Relaxed structures: I4/mcm V5Si3(100) on Fd-3m TiW(100) [bcc (100)]

1 cell of V5Si3(100) on 2 of TiW(100), with [001] along [011]; the film is strained by −4.0% and −4.4% in the plane and +2.4% along its normal. The learned potential PET-MAD placed the film on the substrate, for up to three pairs of terminations. DFT then relaxed up to 6 Å on each side of the interface, with the rest of the substrate held and the rest of the film rigid, and the same atoms of each slab alone.

The interface (18 Si, 16 Ti, 30 V and 16 W atoms), relaxed in r2SCAN+rVV10:
80
Lattice="4.4839 0 0 0 8.9677 0 0 0 40.32" pbc="T T F"
Ti 2.248 0.001 7.136
Ti 2.248 4.485 7.136
W 4.483 2.241 7.385
W 4.483 6.725 7.385
Ti 2.242 2.241 8.715
W 0 4.483 8.735
Ti 2.242 6.724 8.715
W 0 8.966 8.735
W 2.242 -0.001 10.345
Ti 4.481 2.242 10.305
W 2.242 4.483 10.345
Ti 4.481 6.726 10.305
Ti 0 0 11.913
W 2.242 2.242 11.913
Ti 0 4.484 11.913
W 2.242 6.726 11.913
W 0.001 2.231 13.456
Ti 2.242 4.502 13.472
W 0.001 6.731 13.475
Ti 2.243 8.962 13.475
Ti 2.244 2.211 15.034
W 0.002 4.511 15.039
Ti 2.244 6.763 15.102
W 0.002 8.959 15.08
Ti 0.003 2.223 16.625
W 2.244 4.51 16.594
W 2.244 8.928 16.7
Ti 0.003 6.793 16.75
W 2.245 2.256 18.101
Ti 0.003 4.524 18.125
W 2.245 6.74 18.297
Ti 0.003 0.038 18.355
V 0.004 2.472 19.652
V 2.246 4.288 19.686
V 0.004 6.946 19.883
V 2.245 8.708 19.952
Si 2.246 1.992 20.66
Si 0.004 4.73 20.674
V 0.004 0.913 21.477
V 2.246 5.821 21.479
Si 1.123 7.847 22.061
Si 3.368 7.847 22.061
V 1.127 3.366 22.322
V 3.365 3.367 22.323
V 2.246 0.876 22.929
V 0.004 5.855 22.935
Si 0.004 1.843 23.828
Si 2.245 4.895 23.832
V 2.247 7.215 24.254
V 0.004 8.491 24.25
V 2.246 2.71 24.876
V 0.004 4.026 24.878
Si 2.246 0.373 25.38
Si 0.006 6.363 25.381
V 0.003 1.336 26.263
V 2.247 5.4 26.264
Si 1.125 3.368 26.979
Si 3.367 3.367 26.98
V 1.124 7.853 26.98
V 3.367 7.851 26.98
V 2.243 1.336 27.696
V 0.005 5.399 27.697
Si 0 0.355 28.55
Si 2.245 6.382 28.55
V 0.006 2.685 29.084
V 2.249 4.053 29.083
V 0.004 7.207 29.712
V 2.245 8.499 29.71
Si 2.248 1.891 30.142
Si 0.008 4.848 30.142
V 0.005 0.838 30.92
V 2.249 5.896 30.919
V 1.128 3.369 31.756
V 3.37 3.369 31.752
Si 1.129 7.851 31.941
Si 3.37 7.851 31.939
V 2.251 1.023 32.458
V 0.008 5.711 32.461
Si 0.006 1.686 33.239
Si 2.25 5.05 33.241

The strained slab of I4/mcm V5Si3(100) alone (18 Si and 30 V atoms), relaxed in r2SCAN+rVV10:
48
Lattice="4.4839 0 0 0 8.9677 0 0 0 26.88" pbc="T T F"
V 0.004 2.593 6.676
V 2.246 4.172 6.677
V 0.005 7.213 7.165
V 2.246 8.519 7.165
Si 2.246 1.902 7.47
Si 0.004 4.863 7.47
V 0.004 0.907 8.306
V 2.246 5.857 8.306
V 1.125 3.382 9.139
V 3.367 3.382 9.139
Si 1.125 7.866 9.174
Si 3.368 7.866 9.174
V 2.246 0.942 9.866
V 0.004 5.822 9.866
Si 0.004 1.887 10.71
Si 2.246 4.878 10.71
V 2.247 7.195 11.264
V 0.004 8.536 11.264
V 2.246 2.718 11.806
V 0.004 4.047 11.806
Si 2.246 0.387 12.321
Si 0.006 6.378 12.322
V 0.004 1.35 13.204
V 2.247 5.414 13.204
Si 1.125 3.383 13.92
Si 3.367 3.381 13.921
V 1.125 7.867 13.921
V 3.367 7.866 13.921
V 2.244 1.351 14.636
V 0.006 5.413 14.638
Si 0 0.37 15.491
Si 2.246 6.396 15.491
V 0.007 2.7 16.025
V 2.25 4.067 16.024
V 0.005 7.221 16.653
V 2.246 8.513 16.651
Si 2.248 1.905 17.082
Si 0.008 4.862 17.082
V 0.006 0.852 17.861
V 2.25 5.91 17.86
V 1.129 3.383 18.697
V 3.371 3.383 18.693
Si 1.129 7.865 18.882
Si 3.371 7.865 18.88
V 2.251 1.037 19.399
V 0.008 5.726 19.401
Si 0.007 1.7 20.18
Si 2.25 5.064 20.182

The interface (18 Si, 16 Ti, 30 V and 16 W atoms), relaxed in r2SCAN+rVV10:
80
Lattice="4.4839 0 0 0 8.9677 0 0 0 40.32" pbc="T T F"
Ti 2.248 0.001 7.359
Ti 2.248 4.485 7.359
W 4.483 2.241 7.608
W 4.483 6.725 7.608
Ti 2.242 2.241 8.938
Ti 2.242 6.724 8.938
W 0 4.483 8.958
W 0 8.966 8.958
Ti 4.481 2.242 10.529
Ti 4.481 6.726 10.529
W 2.242 -0.001 10.568
W 2.242 4.483 10.568
Ti 0 0 12.136
W 2.242 2.242 12.136
Ti 0 4.484 12.136
W 2.242 6.726 12.136
W 0.001 2.258 13.673
Ti 2.243 4.514 13.716
W 0.001 6.717 13.71
Ti 2.243 8.932 13.689
Ti 2.244 2.279 15.242
W 0.001 4.515 15.334
W 0.002 8.96 15.272
Ti 2.243 6.665 15.359
Ti 0.002 2.302 16.808
W 2.244 8.941 16.795
W 2.244 4.492 16.916
Ti 0.002 6.743 16.939
Ti 0.002 0.186 18.36
W 2.244 2.123 18.357
W 2.244 6.556 18.562
Ti 0.002 4.779 18.702
Si 0.002 2.501 19.475
Si 2.244 8.793 19.481
V 2.244 3.672 20.325
V 0.002 7.719 20.347
Si 1.124 5.702 20.892
Si 3.365 5.702 20.892
V 1.125 1.186 21.148
V 3.363 1.187 21.148
V 0.002 3.685 21.733
V 2.244 7.687 21.776
Si 2.244 2.721 22.658
Si 0.002 8.647 22.676
V 2.244 5.047 23.065
V 0.002 6.33 23.098
V 2.244 0.54 23.704
V 0.002 1.862 23.701
Si 0.003 4.201 24.198
Si 2.244 7.165 24.209
V 2.245 3.229 25.098
V 0.002 8.133 25.098
Si 1.123 1.198 25.814
Si 3.365 1.197 25.815
V 1.123 5.683 25.815
V 3.365 5.681 25.815
V 0.004 3.229 26.532
V 2.242 8.134 26.53
Si 2.246 4.193 27.415
Si 0 7.17 27.414
V 0.004 0.526 27.931
V 2.246 1.871 27.93
V 0.004 4.999 28.427
V 2.244 6.366 28.426
Si 0.003 2.686 29.017
Si 2.246 8.68 29.016
V 0.005 7.744 29.849
V 2.245 3.619 29.851
Si 1.125 5.681 30.498
Si 3.366 5.683 30.496
V 1.125 1.199 30.615
V 3.365 1.199 30.615
V 0.001 3.686 31.391
V 2.247 7.679 31.389
Si 2.245 2.712 32.24
Si 0.004 8.651 32.238
V 2.248 5.076 32.529
V 0.001 6.281 32.53
V 2.243 0.41 33.034
V 0.004 1.984 33.039

The strained slab of I4/mcm V5Si3(100) alone (18 Si and 30 V atoms), relaxed in r2SCAN+rVV10:
48
Lattice="4.4839 0 0 0 8.9677 0 0 0 26.88" pbc="T T F"
Si 0.003 2.974 6.662
Si 2.245 8.441 6.662
V 2.245 3.574 7.472
V 0.003 7.84 7.472
Si 1.123 5.707 7.918
Si 3.366 5.707 7.917
V 1.124 1.223 8.104
V 3.366 1.223 8.103
V 0.002 3.781 9.003
V 2.245 7.633 9.002
Si 2.244 2.692 9.762
Si 0.003 8.722 9.762
V 2.245 5.065 10.194
V 0.002 6.348 10.194
V 2.244 0.531 10.837
V 0.002 1.915 10.837
Si 0.004 4.241 11.381
Si 2.244 7.173 11.38
V 2.245 3.255 12.243
V 0.002 8.159 12.242
Si 1.124 1.224 12.958
Si 3.365 1.223 12.959
V 1.123 5.708 12.96
V 3.365 5.707 12.959
V 0.004 3.255 13.676
V 2.242 8.159 13.675
Si 2.246 4.219 14.559
Si 0 7.196 14.559
V 0.004 0.552 15.076
V 2.246 1.897 15.074
V 0.005 5.025 15.572
V 2.244 6.392 15.571
Si 0.003 2.712 16.161
Si 2.246 8.706 16.161
V 2.245 3.645 16.995
V 0.005 7.769 16.994
Si 1.125 5.707 17.643
Si 3.367 5.709 17.641
V 1.125 1.225 17.759
V 3.365 1.225 17.759
V 0.001 3.712 18.535
V 2.247 7.705 18.533
Si 2.245 2.738 19.384
Si 0.004 8.677 19.383
V 2.248 5.102 19.673
V 0.001 6.307 19.675
V 2.244 0.436 20.179
V 0.004 2.01 20.183
